Relaxed surfaces of CaZn2CdSe4 (I-4)

Miller indices refer to the conventional cell with roughly a = 6.0 Å, c = 11.8 Å. A slab's termination, or an adsorbate's site, needn't be the most stable one. Unless it was free, the lattice is the bulk crystal's, which may come from another functional.

A (102) slab (5 Ca, 5 Cd, 20 Se and 10 Zn atoms), relaxed in r2SCAN+rVV10 with the first 8 atoms held:
40
Lattice="6.0892 0 0 0 16.7238 0 0 0 23.6928" pbc="T T F"
Se 4.805 1.848 11.718
Se 4.5 14.592 11.683
Zn 0 3.928 11.805
Cd 0 8.109 11.805
Se 4.329 10.111 11.81
Ca 0 12.29 11.805
Zn 0 16.471 11.805
Se 4.634 5.883 12.009
Se 4.35 2.33 7.395
Se 4.827 6.256 7.408
Se 4.332 14.519 7.518
Se 4.408 10.23 7.638
Ca 5.916 0.053 7.742
Zn 5.658 4.162 8.15
Cd 5.696 12.418 8.133
Zn 5.702 8.315 8.172
Ca 3.072 6.159 9.617
Se 1.475 8.464 9.647
Se 1.766 12.455 9.624
Zn 3.123 14.543 9.622
Cd 3.092 1.911 9.669
Zn 3.066 10.361 9.665
Se 1.338 3.954 9.755
Se 1.589 16.453 9.878
Se 1.539 4.006 13.724
Se 1.753 7.996 13.841
Se 1.332 16.201 13.834
Cd 3.088 14.194 13.949
Ca 3.076 1.662 13.989
Zn 3.105 5.933 13.962
Zn 3.103 10.044 13.972
Se 1.585 12.015 14.096
Cd 5.702 3.706 15.446
Zn 5.691 12.171 15.447
Zn 5.693 16.193 15.471
Ca 5.864 7.85 15.804
Se 4.454 10.22 15.976
Se 4.164 5.672 16.128
Se 4.608 14.185 16.105
Se 4.729 1.466 16.273

A (103) slab (8 Ca, 8 Cd, 32 Se and 16 Zn atoms), relaxed in r2SCAN+rVV10 with the first 22 atoms held:
64
Lattice="11.2045 0 0 3.3093 11.7202 0 0 0 27.9652" pbc="T T F"
Se 1.333 0.958 11.876
Se 2.987 6.818 11.876
Zn 4.586 5.032 12.364
Zn 6.241 10.893 12.364
Se 5.135 0.062 12.943
Se 6.79 5.922 12.943
Cd 8.533 3.918 13.174
Cd 10.188 9.778 13.174
Se 10.902 5.078 13.566
Se 12.556 10.938 13.566
Ca 1.277 2.803 13.983
Ca 2.931 8.663 13.983
Se 3.905 3.713 14.308
Se 5.56 9.573 14.308
Zn 5.224 1.689 14.792
Zn 6.879 7.549 14.792
Se 7.573 2.36 15.113
Se 9.228 8.22 15.113
Zn 9.172 0.574 15.601
Zn 10.826 6.434 15.601
Se 11.376 1.463 16.18
Se 13.03 7.324 16.18
Se 4.454 7.212 7.616
Se 2.667 0.901 7.758
Ca 4.634 10.168 8.027
Se 7.915 5.452 8.506
Se 9.755 11.502 8.595
Zn 5.536 5.405 8.78
Zn 7.461 11.225 8.976
Se 11.783 4.703 9.452
Zn 9.496 4.08 9.608
Cd 3.103 7.908 9.625
Se 13.428 10.438 9.556
Zn 11.076 9.927 9.685
Cd 2.047 2.517 9.751
Se 4.511 3.774 10.251
Se 6.296 9.565 10.303
Ca 7.876 7.274 10.647
Ca 6.23 1.596 10.759
Se 8.922 2.287 11.101
Se 10.536 8.119 11.115
Zn 10.262 0.223 11.548
Zn 11.892 5.982 11.5
Cd 5.162 11.184 16.395
Cd 3.352 5.156 16.502
Se 5.763 6.485 16.696
Se 4.257 0.593 16.776
Ca 7.521 4.382 17.142
Ca 9.22 10.084 17.295
Se 10.228 5.06 17.566
Se 11.877 10.962 17.591
Zn 11.57 2.927 18.202
Zn 2.395 8.338 18.222
Zn 4.337 2.424 18.307
Zn 6.317 8.056 18.376
Se 4.481 9.639 18.472
Se 2.55 3.915 18.646
Cd 8.253 1.518 18.932
Cd 10.399 7.115 19.177
Se 6.332 3.104 19.355
Se 8.266 8.612 19.516
Ca 13.617 10.852 19.957
Se 10.502 1.933 20.143
Se 12.506 8.141 20.282
